Relaxed structures from a DFT study of Au on Mo's site at the coherent twin boundary on (112) in Mo (Im-3m)

They can include metastable forms and reference structures, such as a clean host or a free molecule. Learned potentials proposed many of the starting structures, and made any amorphous part.

A guest at one site (AuMo167), relaxed in r2SCAN with the slip held:
168
Lattice="0 -8.9119 0 8.1861 4.4559 0 0 0 36.1514" pbc="T T T"
Mo 0.902 -6.684 1.229
Mo 3.635 -6.684 1.23
Mo 0.904 -2.228 1.229
Mo 3.631 -2.228 1.23
Mo 6.362 -2.228 1.23
Mo 6.361 2.228 1.234
Mo 2.726 -4.457 2.514
Mo 5.452 -4.453 2.514
Mo 2.726 0.001 2.514
Mo 5.452 -0.003 2.514
Mo 8.183 0.001 2.517
Mo 8.183 4.455 2.517
Mo 1.824 -6.684 3.805
Mo 1.82 -2.228 3.808
Mo 4.549 -2.228 3.806
Mo 7.271 -2.228 3.79
Mo 4.544 2.228 3.823
Mo 7.276 2.228 3.801
Mo 0.917 -4.454 5.078
Mo 3.65 -4.464 5.084
Mo 6.378 -4.455 5.088
Mo 0.917 -0.002 5.078
Mo 3.65 0.008 5.084
Mo 6.378 0 5.088
Mo 8.184 -2.228 6.32
Mo 2.711 -6.684 6.389
Mo 2.728 -2.228 6.359
Mo 5.448 -2.228 6.379
Mo 5.474 2.228 6.385
Mo 8.182 2.228 6.372
Mo 4.558 -4.465 7.62
Mo 1.849 -4.433 7.626
Mo 7.3 -4.433 7.645
Mo 1.849 -0.023 7.626
Mo 4.558 0.009 7.62
Mo 7.3 -0.023 7.645
Au 0.814 -6.684 8.986
Mo 3.702 -6.684 8.986
Mo 0.917 -2.228 8.986
Mo 3.621 -2.228 8.986
Mo 6.211 -2.228 8.986
Mo 6.399 2.228 8.986
Mo 1.849 -4.433 10.346
Mo 7.3 -4.433 10.327
Mo 1.849 -0.023 10.346
Mo 7.3 -0.023 10.327
Mo 4.558 -4.465 10.352
Mo 4.558 0.009 10.352
Mo 2.711 -6.684 11.583
Mo 2.728 -2.228 11.613
Mo 5.448 -2.228 11.593
Mo 5.474 2.228 11.587
Mo 8.182 2.228 11.6
Mo 8.184 -2.228 11.652
Mo 0.917 -4.454 12.894
Mo 3.65 -4.464 12.888
Mo 6.378 -4.455 12.884
Mo 0.917 -0.002 12.894
Mo 3.65 0.008 12.888
Mo 6.378 0 12.884
Mo 4.544 2.228 14.149
Mo 1.824 -6.684 14.167
Mo 1.82 -2.228 14.164
Mo 4.549 -2.228 14.166
Mo 7.271 -2.228 14.182
Mo 7.276 2.228 14.171
Mo 2.726 -4.457 15.458
Mo 5.452 -4.453 15.458
Mo 2.726 0.001 15.458
Mo 5.452 -0.003 15.458
Mo 8.183 0.001 15.455
Mo 8.183 4.455 15.455
Mo 0.902 -6.684 16.743
Mo 3.635 -6.684 16.742
Mo 0.904 -2.228 16.742
Mo 3.631 -2.228 16.742
Mo 6.362 -2.228 16.742
Mo 6.361 2.228 16.738
Mo 1.814 -4.456 18.025
Mo 4.543 -4.456 18.028
Mo 7.271 -4.457 18.029
Mo 1.814 0 18.025
Mo 4.543 0 18.028
Mo 7.271 0.001 18.029
Mo 2.724 -6.684 19.311
Mo 2.724 -2.228 19.312
Mo 5.453 -2.228 19.31
Mo 8.182 -2.228 19.311
Mo 5.452 2.228 19.312
Mo 8.181 2.228 19.311
Mo 0.907 -4.456 20.598
Mo 3.636 -4.456 20.598
Mo 6.364 -4.456 20.598
Mo 0.907 0 20.598
Mo 3.636 0 20.598
Mo 6.364 0 20.598
Mo 1.812 -6.684 21.887
Mo 1.812 -2.228 21.887
Mo 4.541 -2.228 21.887
Mo 7.269 -2.228 21.888
Mo 4.54 2.228 21.887
Mo 7.269 2.228 21.888
Mo 2.719 -4.456 23.166
Mo 5.448 -4.456 23.167
Mo 8.177 -4.456 23.167
Mo 2.719 0 23.166
Mo 5.448 0 23.167
Mo 8.177 0 23.167
Mo 0.919 -6.684 24.453
Mo 3.647 -6.684 24.454
Mo 0.919 -2.228 24.452
Mo 3.647 -2.228 24.454
Mo 6.376 -2.228 24.453
Mo 6.376 2.228 24.453
Mo 1.82 -4.456 25.706
Mo 4.549 -4.456 25.705
Mo 7.278 -4.456 25.706
Mo 1.82 0 25.706
Mo 4.549 0 25.705
Mo 7.278 0 25.706
Mo 0.027 -6.684 27.062
Mo 2.758 -6.684 27.062
Mo 0.027 -2.228 27.062
Mo 2.757 -2.228 27.062
Mo 5.485 -2.228 27.062
Mo 5.485 2.228 27.062
Mo 1.82 -4.456 28.417
Mo 4.549 -4.456 28.418
Mo 7.278 -4.456 28.417
Mo 1.82 0 28.417
Mo 4.549 0 28.418
Mo 7.278 0 28.417
Mo 0.919 -6.684 29.67
Mo 3.647 -6.684 29.669
Mo 0.919 -2.228 29.671
Mo 3.647 -2.228 29.67
Mo 6.376 -2.228 29.67
Mo 6.376 2.228 29.671
Mo 2.719 -4.456 30.957
Mo 5.448 -4.456 30.957
Mo 8.177 -4.456 30.957
Mo 2.719 0 30.957
Mo 5.448 0 30.957
Mo 8.177 0 30.957
Mo 1.812 -6.684 32.236
Mo 1.812 -2.228 32.236
Mo 4.541 -2.228 32.236
Mo 7.269 -2.228 32.236
Mo 4.54 2.228 32.237
Mo 7.269 2.228 32.236
Mo 0.907 -4.456 33.526
Mo 3.636 -4.456 33.526
Mo 6.364 -4.456 33.526
Mo 0.907 0 33.526
Mo 3.636 0 33.526
Mo 6.364 0 33.526
Mo 2.724 -6.684 34.812
Mo 2.724 -2.228 34.811
Mo 5.453 -2.228 34.814
Mo 8.182 -2.228 34.812
Mo 5.452 2.228 34.811
Mo 8.181 2.228 34.812
Mo 1.814 -4.456 36.098
Mo 4.543 -4.456 36.096
Mo 7.271 -4.457 36.094
Mo 1.814 0 36.098
Mo 4.543 0 36.096
Mo 7.271 0.001 36.094

A guest at one site (AuMo167), relaxed in r2SCAN with the slip held:
168
Lattice="0 -8.9119 0 8.1861 4.4559 0 0 0 36.1514" pbc="T T T"
Mo 0.904 -6.683 1.231
Mo 3.634 -6.685 1.229
Mo 0.904 -2.229 1.231
Mo 3.634 -2.227 1.229
Mo 6.363 -2.23 1.228
Mo 6.363 2.23 1.228
Mo 2.727 -4.456 2.518
Mo 5.46 -4.456 2.515
Mo 8.181 -4.456 2.507
Mo 2.731 0 2.507
Mo 5.446 0 2.532
Mo 8.18 0 2.512
Mo 1.827 -6.678 3.802
Mo 1.827 -2.234 3.802
Mo 4.563 -2.219 3.805
Mo 7.283 -2.222 3.806
Mo 4.563 2.219 3.805
Mo 7.283 2.222 3.806
Mo 0.901 0 5.019
Mo 0.923 -4.456 5.085
Mo 3.672 -4.456 5.066
Mo 6.376 -4.456 5.095
Mo 3.63 0 5.121
Mo 6.413 0 5.102
Mo 0.028 -6.725 6.402
Mo 2.767 -6.638 6.351
Mo 2.767 -2.274 6.351
Mo 0.028 -2.187 6.402
Mo 5.477 -2.225 6.37
Mo 5.477 2.225 6.37
Mo 1.847 -4.456 7.607
Mo 4.562 -4.456 7.646
Au 1.87 0 7.624
Mo 4.66 0 7.629
Mo 7.341 0 7.641
Mo 7.236 -4.456 7.655
Mo 0.86 -6.659 9.034
Mo 3.628 -6.719 8.954
Mo 0.86 -2.253 9.034
Mo 3.628 -2.193 8.954
Mo 6.352 -2.223 9.005
Mo 6.352 2.223 9.005
Mo 1.809 -4.456 10.325
Mo 4.527 -4.456 10.334
Mo 1.807 0 10.338
Mo 7.268 -4.456 10.372
Mo 4.553 0 10.357
Mo 7.257 0 10.355
Mo 2.715 -6.693 11.604
Mo 2.715 -2.219 11.604
Mo 5.436 -2.228 11.605
Mo 8.173 -2.224 11.596
Mo 5.436 2.228 11.605
Mo 8.173 2.224 11.596
Mo 0.913 -4.456 12.883
Mo 3.631 -4.456 12.877
Mo 6.36 -4.456 12.889
Mo 0.902 0 12.892
Mo 3.631 0 12.883
Mo 6.366 0 12.895
Mo 1.816 -6.683 14.166
Mo 1.816 -2.229 14.166
Mo 4.545 -2.229 14.17
Mo 7.273 -2.228 14.167
Mo 4.545 2.229 14.17
Mo 7.273 2.228 14.167
Mo 2.722 -4.456 15.454
Mo 5.448 -4.456 15.455
Mo 8.181 -4.456 15.458
Mo 2.721 0 15.456
Mo 5.449 0 15.455
Mo 8.182 0 15.458
Mo 0.906 -6.684 16.743
Mo 3.635 -6.684 16.742
Mo 0.906 -2.228 16.743
Mo 3.635 -2.227 16.742
Mo 6.365 -2.228 16.743
Mo 6.365 2.228 16.743
Mo 1.82 -4.456 18.027
Mo 4.548 -4.456 18.026
Mo 7.276 -4.456 18.025
Mo 1.82 0 18.027
Mo 4.548 0 18.027
Mo 7.275 0 18.026
Mo 0.004 -6.684 19.31
Mo 2.732 -6.684 19.31
Mo 0.004 -2.228 19.31
Mo 2.732 -2.228 19.31
Mo 5.46 -2.228 19.311
Mo 5.46 2.228 19.311
Mo 0.915 -4.456 20.596
Mo 3.644 -4.456 20.597
Mo 6.374 -4.456 20.597
Mo 0.916 0 20.597
Mo 3.645 0 20.596
Mo 6.374 0 20.597
Mo 1.822 -6.684 21.886
Mo 1.822 -2.228 21.886
Mo 4.551 -2.228 21.886
Mo 7.279 -2.228 21.887
Mo 4.551 2.228 21.886
Mo 7.279 2.228 21.887
Mo 0.001 -4.456 23.165
Mo 2.73 -4.456 23.165
Mo 5.458 -4.456 23.165
Mo 0.001 0 23.165
Mo 2.73 0 23.165
Mo 5.458 0 23.165
Mo 0.928 -6.684 24.452
Mo 3.657 -6.684 24.452
Mo 0.928 -2.228 24.452
Mo 3.657 -2.228 24.452
Mo 6.386 -2.228 24.451
Mo 6.386 2.228 24.451
Mo 1.832 -4.456 25.706
Mo 4.56 -4.456 25.705
Mo 7.288 -4.456 25.705
Mo 1.831 0 25.706
Mo 4.56 0 25.706
Mo 7.289 0 25.706
Mo 0.025 -6.684 27.059
Mo 2.753 -6.684 27.059
Mo 0.025 -2.228 27.059
Mo 2.753 -2.228 27.059
Mo 5.483 -2.228 27.06
Mo 5.483 2.228 27.06
Mo 1.807 -4.456 28.416
Mo 4.535 -4.456 28.417
Mo 7.265 -4.456 28.415
Mo 1.807 0 28.418
Mo 4.537 0 28.416
Mo 7.264 0 28.418
Mo 0.907 -6.684 29.669
Mo 3.636 -6.684 29.668
Mo 0.907 -2.228 29.669
Mo 3.636 -2.228 29.668
Mo 6.364 -2.228 29.668
Mo 6.364 2.228 29.668
Mo 2.708 -4.456 30.956
Mo 5.436 -4.456 30.955
Mo 8.165 -4.456 30.957
Mo 2.709 0 30.955
Mo 5.436 0 30.957
Mo 8.165 0 30.956
Mo 1.803 -6.684 32.234
Mo 1.803 -2.228 32.234
Mo 4.532 -2.229 32.236
Mo 7.26 -2.228 32.234
Mo 4.532 2.229 32.236
Mo 7.26 2.228 32.234
Mo 0.897 -4.456 33.526
Mo 3.626 -4.456 33.523
Mo 6.357 -4.456 33.527
Mo 0.899 0 33.523
Mo 3.626 0 33.525
Mo 6.356 0 33.525
Mo 2.718 -6.685 34.811
Mo 2.718 -2.227 34.811
Mo 5.446 -2.228 34.809
Mo 8.176 -2.227 34.808
Mo 5.446 2.228 34.809
Mo 8.176 2.227 34.808
Mo 1.811 -4.456 36.094
Mo 4.537 -4.456 36.096
Mo 7.267 -4.456 36.093
Mo 1.811 0 36.099
Mo 4.542 0 36.095
Mo 7.265 0 36.099

A guest at one site (AuMo167), relaxed in r2SCAN with the slip held:
168
Lattice="0 -8.9119 0 8.1861 4.4559 0 0 0 36.1514" pbc="T T T"
Mo 0.914 -6.684 1.222
Mo 3.631 -6.684 1.243
Mo 0.91 -2.228 1.232
Mo 3.641 -2.228 1.231
Mo 6.363 -2.228 1.221
Mo 6.366 2.228 1.227
Mo 0.001 -4.451 2.51
Mo 2.736 -4.464 2.512
Mo 5.455 -4.459 2.514
Mo 0.001 -0.005 2.51
Mo 2.736 0.008 2.512
Mo 5.455 0.004 2.514
Mo 7.262 -2.228 3.744
Mo 1.802 -6.684 3.832
Mo 1.835 -2.228 3.793
Mo 4.542 -2.228 3.811
Mo 4.58 2.228 3.819
Mo 7.27 2.228 3.803
Mo 3.652 -4.46 5.08
Mo 0.937 -4.399 5.052
Mo 6.396 -4.423 5.112
Mo 0.937 -0.057 5.052
Mo 3.652 0.004 5.08
Mo 6.396 -0.033 5.112
Au 0.02 -6.684 6.393
Mo 2.793 -6.684 6.357
Mo 2.699 -2.228 6.388
Mo 5.385 -2.228 6.38
Mo 5.466 2.228 6.381
Mo 8.166 2.228 6.374
Mo 1.782 -4.49 7.6
Mo 4.537 -4.456 7.637
Mo 1.782 0.034 7.6
Mo 4.537 0 7.637
Mo 7.238 -4.498 7.681
Mo 7.238 0.042 7.681
Mo 0.93 -6.684 9.048
Mo 3.638 -6.684 8.99
Mo 0.897 -2.228 8.986
Mo 3.601 -2.228 8.982
Mo 6.346 -2.228 8.977
Mo 6.337 2.228 9.01
Mo 1.828 -4.463 10.332
Mo 4.552 -4.455 10.348
Mo 1.828 0.007 10.332
Mo 4.552 -0.001 10.348
Mo 7.281 -4.46 10.356
Mo 7.281 0.004 10.356
Mo 2.73 -6.684 11.612
Mo -0.001 -2.228 11.593
Mo 2.719 -2.228 11.6
Mo 5.456 -2.228 11.593
Mo 8.181 -2.228 11.595
Mo 5.451 2.228 11.612
Mo 0.921 -4.457 12.887
Mo 3.648 -4.452 12.883
Mo 6.378 -4.455 12.887
Mo 0.921 0.001 12.887
Mo 3.648 -0.004 12.883
Mo 6.378 -0.001 12.887
Mo 1.823 -6.684 14.164
Mo 1.824 -2.228 14.165
Mo 4.553 -2.228 14.165
Mo 7.281 -2.228 14.165
Mo 4.553 2.228 14.172
Mo 7.283 2.228 14.167
Mo 2.728 -4.455 15.456
Mo 5.455 -4.455 15.455
Mo 2.728 -0.001 15.456
Mo 5.455 0 15.455
Mo 8.185 0 15.457
Mo 8.185 4.456 15.457
Mo 0.909 -6.684 16.742
Mo 3.637 -6.684 16.741
Mo 0.908 -2.228 16.742
Mo 3.637 -2.228 16.74
Mo 6.366 -2.228 16.742
Mo 6.366 2.228 16.743
Mo 1.818 -4.455 18.026
Mo 4.548 -4.456 18.026
Mo 7.275 -4.455 18.026
Mo 1.818 0 18.026
Mo 4.548 0 18.026
Mo 7.275 -0.001 18.026
Mo 0 -6.684 19.31
Mo 2.728 -6.684 19.311
Mo 0 -2.228 19.31
Mo 2.728 -2.228 19.31
Mo 5.456 -2.228 19.311
Mo 5.456 2.228 19.31
Mo 0.909 -4.456 20.596
Mo 3.638 -4.456 20.596
Mo 6.367 -4.456 20.596
Mo 0.909 0 20.596
Mo 3.638 0 20.596
Mo 6.367 0 20.596
Mo 1.813 -6.684 21.886
Mo 1.814 -2.228 21.886
Mo 4.542 -2.228 21.886
Mo 7.271 -2.228 21.887
Mo 4.542 2.228 21.886
Mo 7.271 2.228 21.886
Mo 2.719 -4.456 23.165
Mo 5.448 -4.456 23.165
Mo 8.176 -4.456 23.165
Mo 2.719 0 23.165
Mo 5.448 0 23.165
Mo 8.176 0 23.165
Mo 0.916 -6.684 24.451
Mo 3.644 -6.684 24.451
Mo 0.916 -2.228 24.451
Mo 3.644 -2.228 24.451
Mo 6.373 -2.228 24.451
Mo 6.373 2.228 24.452
Mo 1.815 -4.456 25.705
Mo 4.544 -4.456 25.704
Mo 7.273 -4.456 25.705
Mo 1.815 0 25.705
Mo 4.544 0 25.704
Mo 7.273 0 25.705
Mo 0.012 -6.684 27.06
Mo 2.742 -6.684 27.06
Mo 0.014 -2.228 27.061
Mo 2.742 -2.228 27.058
Mo 5.471 -2.228 27.061
Mo 5.471 2.228 27.061
Mo 1.817 -4.457 28.415
Mo 4.547 -4.455 28.415
Mo 7.275 -4.455 28.417
Mo 1.817 0.001 28.415
Mo 4.547 -0.001 28.415
Mo 7.275 -0.001 28.417
Mo 0.919 -6.684 29.67
Mo 3.647 -6.684 29.67
Mo 0.919 -2.228 29.669
Mo 3.646 -2.228 29.67
Mo 6.376 -2.228 29.67
Mo 6.375 2.228 29.669
Mo 2.723 -4.455 30.957
Mo 5.45 -4.456 30.956
Mo 8.18 -4.456 30.955
Mo 2.723 0 30.957
Mo 5.45 0 30.956
Mo 8.18 0 30.955
Mo 1.817 -6.684 32.235
Mo 1.815 -2.228 32.234
Mo 4.547 -2.228 32.237
Mo 7.275 -2.228 32.234
Mo 4.545 2.228 32.235
Mo 7.273 2.228 32.235
Mo 0.913 -4.457 33.525
Mo 3.64 -4.456 33.524
Mo 6.372 -4.458 33.522
Mo 0.913 0.001 33.525
Mo 3.64 0 33.524
Mo 6.372 0.002 33.522
Mo 0.002 -6.684 34.813
Mo 2.734 -6.684 34.812
Mo 0.004 -2.228 34.812
Mo 2.73 -2.228 34.812
Mo 5.46 -2.228 34.81
Mo 5.458 2.228 34.814
Mo 1.824 -4.458 36.095
Mo 4.553 -4.455 36.093
Mo 7.279 -4.456 36.098
Mo 1.824 0.002 36.095
Mo 4.553 -0.001 36.093
Mo 7.279 0 36.098

A guest at one site (AuMo167), relaxed in r2SCAN with the slip held:
168
Lattice="0 -8.9119 0 8.1861 4.4559 0 0 0 36.1514" pbc="T T T"
Au 0.91 -6.684 1.238
Mo 3.709 -6.684 1.23
Mo 0.91 -2.228 1.235
Mo 3.629 -2.228 1.24
Mo 6.298 -2.228 1.237
Mo 6.376 2.228 1.226
Mo 2.706 -4.491 2.503
Mo 5.454 -4.456 2.527
Mo 2.706 0.035 2.503
Mo 5.454 0 2.527
Mo 8.161 0.06 2.551
Mo 8.161 4.396 2.551
Mo 1.833 -2.228 3.818
Mo 4.525 -2.228 3.801
Mo 7.307 -2.228 3.78
Mo 4.562 2.228 3.817
Mo 7.269 2.228 3.827
Mo 1.844 -6.684 3.88
Mo 0.917 -4.452 5.099
Mo 3.65 -4.451 5.094
Mo 6.37 -4.447 5.096
Mo 0.917 -0.004 5.099
Mo 3.65 -0.005 5.094
Mo 6.37 -0.009 5.096
Mo 2.724 -6.684 6.397
Mo 2.724 -2.228 6.382
Mo 5.463 -2.228 6.362
Mo 8.175 -2.228 6.388
Mo 5.449 2.228 6.377
Mo 8.179 2.228 6.377
Mo 1.822 -4.454 7.631
Mo 4.548 -4.455 7.634
Mo 7.276 -4.456 7.636
Mo 1.822 -0.002 7.631
Mo 4.548 -0.001 7.634
Mo 7.276 0 7.636
Mo 0.897 -6.684 8.992
Mo 3.628 -6.684 8.986
Mo 0.901 -2.228 8.993
Mo 3.63 -2.228 8.986
Mo 6.355 -2.228 8.988
Mo 6.359 2.228 8.99
Mo 1.825 -4.455 10.346
Mo 4.555 -4.456 10.348
Mo 7.282 -4.455 10.347
Mo 1.825 -0.001 10.346
Mo 4.555 0 10.348
Mo 7.282 -0.001 10.347
Mo 2.722 -6.684 11.599
Mo 2.724 -2.228 11.599
Mo 5.451 -2.228 11.599
Mo 8.18 -2.228 11.6
Mo 5.452 2.228 11.598
Mo 8.18 2.228 11.599
Mo 0.92 -4.455 12.885
Mo 3.648 -4.456 12.885
Mo 6.377 -4.456 12.887
Mo 0.92 -0.001 12.885
Mo 3.648 0 12.885
Mo 6.377 0 12.887
Mo 1.824 -6.684 14.164
Mo 1.824 -2.228 14.164
Mo 4.553 -2.228 14.164
Mo 7.281 -2.228 14.164
Mo 4.553 2.228 14.164
Mo 7.281 2.228 14.164
Mo 2.727 -4.456 15.454
Mo 5.456 -4.456 15.454
Mo 8.185 -4.456 15.455
Mo 2.727 0 15.454
Mo 5.456 0 15.454
Mo 8.185 0 15.455
Mo 0.909 -6.684 16.74
Mo 3.637 -6.684 16.74
Mo 0.908 -2.228 16.74
Mo 3.637 -2.228 16.741
Mo 6.366 -2.228 16.741
Mo 6.366 2.228 16.74
Mo 1.819 -4.456 18.024
Mo 4.548 -4.456 18.024
Mo 7.276 -4.456 18.024
Mo 1.819 0 18.024
Mo 4.548 0 18.024
Mo 7.276 0 18.024
Mo 0 -6.684 19.308
Mo 2.729 -6.684 19.308
Mo 0.001 -2.228 19.308
Mo 2.729 -2.228 19.308
Mo 5.458 -2.228 19.308
Mo 5.458 2.228 19.308
Mo 0.91 -4.456 20.594
Mo 3.639 -4.456 20.594
Mo 6.368 -4.456 20.594
Mo 0.91 0 20.594
Mo 3.639 0 20.594
Mo 6.368 0 20.594
Mo 1.814 -6.684 21.884
Mo 1.814 -2.228 21.884
Mo 4.543 -2.228 21.884
Mo 7.272 -2.228 21.884
Mo 4.543 2.228 21.884
Mo 7.271 2.228 21.884
Mo 2.719 -4.456 23.163
Mo 5.448 -4.456 23.162
Mo 8.177 -4.456 23.162
Mo 2.719 0 23.163
Mo 5.448 0 23.162
Mo 8.177 0 23.162
Mo 0.915 -6.684 24.45
Mo 3.644 -6.684 24.449
Mo 0.915 -2.228 24.449
Mo 3.644 -2.228 24.449
Mo 6.373 -2.228 24.449
Mo 6.373 2.228 24.449
Mo 1.815 -4.456 25.703
Mo 4.545 -4.456 25.701
Mo 7.272 -4.456 25.702
Mo 1.815 0 25.703
Mo 4.545 0 25.701
Mo 7.272 0 25.702
Mo 0.011 -6.684 27.059
Mo 2.738 -6.684 27.057
Mo 0.01 -2.228 27.059
Mo 2.739 -2.228 27.058
Mo 5.468 -2.228 27.059
Mo 5.467 2.228 27.058
Mo 1.814 -4.456 28.415
Mo 4.541 -4.457 28.411
Mo 7.272 -4.458 28.411
Mo 1.814 0 28.415
Mo 4.541 0.001 28.411
Mo 7.272 0.002 28.411
Mo 0.914 -6.684 29.668
Mo 3.647 -6.684 29.669
Mo 0.916 -2.228 29.668
Mo 3.643 -2.228 29.667
Mo 6.372 -2.228 29.667
Mo 6.37 2.228 29.673
Mo 2.722 -4.458 30.954
Mo 5.45 -4.455 30.953
Mo 8.178 -4.457 30.957
Mo 2.722 0.002 30.954
Mo 5.45 -0.001 30.953
Mo 8.178 0.001 30.957
Mo 1.818 -6.684 32.227
Mo 1.815 -2.228 32.237
Mo 4.545 -2.228 32.237
Mo 7.268 -2.228 32.222
Mo 7.271 2.228 32.231
Mo 4.533 2.228 32.25
Mo 0.911 -4.451 33.519
Mo 3.646 -4.464 33.521
Mo 6.366 -4.462 33.522
Mo 0.911 -0.005 33.519
Mo 3.646 0.008 33.521
Mo 6.366 0.006 33.522
Mo 8.168 -2.228 34.746
Mo 2.704 -6.684 34.849
Mo 2.741 -2.228 34.8
Mo 5.449 -2.228 34.811
Mo 5.487 2.228 34.824
Mo 8.178 2.228 34.808
Mo 4.552 -4.457 36.092
Mo 1.843 -4.399 36.067
Mo 7.301 -4.42 36.118
Mo 1.843 -0.057 36.067
Mo 4.552 0.001 36.092
Mo 7.301 -0.036 36.118

A guest at one site (AuMo167), relaxed in r2SCAN with the slip held:
168
Lattice="0 -8.9119 0 8.1861 4.4559 0 0 0 36.1514" pbc="T T T"
Mo 3.613 -6.719 1.215
Mo 3.613 -2.192 1.215
Mo 6.363 -2.229 1.239
Mo 6.363 2.229 1.239
Mo 0.884 -6.626 1.266
Mo 0.884 -2.286 1.266
Mo 2.736 -4.456 2.527
Mo 5.429 -4.456 2.51
Mo 0.023 0 2.489
Mo 5.464 0 2.522
Mo 8.173 0 2.538
Mo 2.742 0 2.591
Mo 1.822 -6.68 3.821
Mo 1.822 -2.232 3.821
Mo 4.554 -2.233 3.815
Mo 7.273 -2.234 3.818
Mo 4.554 2.233 3.815
Mo 7.273 2.234 3.818
Mo 0.918 -4.456 5.09
Mo 3.648 -4.456 5.095
Mo 6.385 -4.456 5.078
Mo 0.912 0 5.098
Mo 3.655 0 5.104
Mo 6.372 0 5.092
Mo 2.72 -6.684 6.377
Mo 2.72 -2.228 6.377
Mo 5.448 -2.228 6.383
Mo 8.176 -2.23 6.381
Mo 5.448 2.228 6.383
Mo 8.176 2.23 6.381
Mo 1.824 -4.456 7.635
Mo 4.554 -4.456 7.629
Mo 7.277 -4.456 7.632
Mo 1.823 0 7.63
Mo 4.55 0 7.639
Mo 7.282 0 7.634
Mo 0.899 -6.685 8.989
Mo 3.628 -6.682 8.993
Mo 0.899 -2.227 8.989
Mo 3.628 -2.23 8.993
Mo 6.358 -2.227 8.992
Mo 6.358 2.227 8.992
Mo 1.826 -4.456 10.348
Mo 4.554 -4.456 10.345
Mo 7.283 -4.456 10.346
Mo 1.826 0 10.345
Mo 4.555 0 10.348
Mo 7.284 0 10.347
Mo 2.724 -6.684 11.598
Mo 2.724 -2.228 11.598
Mo 5.453 -2.229 11.6
Mo 8.181 -2.228 11.599
Mo 5.453 2.229 11.6
Mo 8.181 2.228 11.599
Mo 0.921 -4.456 12.886
Mo 3.649 -4.456 12.886
Mo 6.378 -4.456 12.886
Mo 0.921 0 12.886
Mo 3.649 0 12.886
Mo 6.378 0 12.887
Mo 1.825 -6.684 14.164
Mo 1.825 -2.228 14.164
Mo 4.553 -2.228 14.164
Mo 7.282 -2.228 14.164
Mo 4.553 2.228 14.164
Mo 7.282 2.228 14.164
Mo -0.001 -4.456 15.454
Mo 2.728 -4.456 15.455
Mo 5.457 -4.456 15.455
Mo 0 0 15.454
Mo 2.728 0 15.455
Mo 5.457 0 15.454
Mo 0.909 -6.684 16.74
Mo 3.638 -6.684 16.74
Mo 0.909 -2.228 16.74
Mo 3.638 -2.228 16.74
Mo 6.367 -2.228 16.74
Mo 6.367 2.228 16.74
Mo 1.819 -4.456 18.024
Mo 4.548 -4.456 18.024
Mo 7.276 -4.456 18.024
Mo 1.819 0 18.024
Mo 4.548 0 18.024
Mo 7.277 0 18.024
Mo 0 -6.684 19.308
Mo 2.729 -6.684 19.307
Mo 0 -2.228 19.308
Mo 2.729 -2.228 19.307
Mo 5.458 -2.228 19.308
Mo 5.458 2.228 19.308
Mo 0.91 -4.456 20.593
Mo 3.639 -4.456 20.594
Mo 6.367 -4.456 20.593
Mo 0.91 0 20.593
Mo 3.639 0 20.593
Mo 6.368 0 20.593
Mo 1.814 -6.684 21.884
Mo 1.814 -2.228 21.884
Mo 4.542 -2.228 21.883
Mo 7.271 -2.228 21.883
Mo 4.542 2.228 21.883
Mo 7.271 2.228 21.883
Mo 2.717 -4.456 23.161
Mo 5.446 -4.456 23.161
Mo 8.176 -4.456 23.162
Mo 2.717 0 23.162
Mo 5.447 0 23.162
Mo 8.175 0 23.162
Mo 0.914 -6.684 24.449
Mo 3.643 -6.684 24.449
Mo 0.914 -2.228 24.449
Mo 3.643 -2.228 24.449
Mo 6.371 -2.227 24.447
Mo 6.371 2.227 24.447
Mo 1.812 -4.456 25.699
Mo 4.54 -4.456 25.701
Mo 7.269 -4.456 25.699
Mo 1.812 0 25.703
Mo 4.542 0 25.701
Mo 7.27 0 25.703
Mo 0.01 -6.682 27.054
Mo 2.739 -6.685 27.058
Mo 0.01 -2.23 27.054
Mo 2.739 -2.227 27.058
Mo 5.467 -2.229 27.056
Mo 5.467 2.229 27.056
Mo 1.815 -4.456 28.412
Mo 4.542 -4.456 28.414
Mo 7.274 -4.456 28.409
Mo 1.815 0 28.418
Mo 4.547 0 28.416
Mo 7.27 0 28.418
Mo 0.918 -6.684 29.67
Mo 3.648 -6.685 29.666
Mo 0.918 -2.228 29.67
Mo 3.648 -2.226 29.666
Mo 6.376 -2.228 29.665
Mo 6.376 2.228 29.665
Mo 8.17 -4.456 30.944
Mo 2.726 0 30.95
Mo 2.72 -4.456 30.958
Mo 5.452 -4.456 30.956
Mo 5.439 0 30.97
Mo 8.176 0 30.952
Mo 1.816 -6.68 32.227
Mo 1.816 -2.232 32.227
Mo 4.551 -2.222 32.23
Mo 7.271 -2.223 32.232
Mo 4.551 2.222 32.23
Mo 7.271 2.223 32.232
Mo 0.903 -4.456 33.521
Mo 3.652 -4.456 33.51
Mo 6.36 -4.456 33.525
Mo 0.896 0 33.457
Mo 6.396 0 33.538
Mo 3.615 0 33.558
Mo 0.025 -6.719 34.833
Mo 2.755 -6.626 34.782
Mo 2.755 -2.286 34.782
Mo 0.025 -2.192 34.833
Mo 5.461 -2.227 34.808
Mo 5.461 2.227 34.808
Mo 1.819 -4.456 36.1
Mo 4.538 -4.456 36.106
Mo 7.207 -4.456 36.102
Au 1.819 0 36.1
Mo 4.617 0 36.097
Mo 7.287 0 36.093
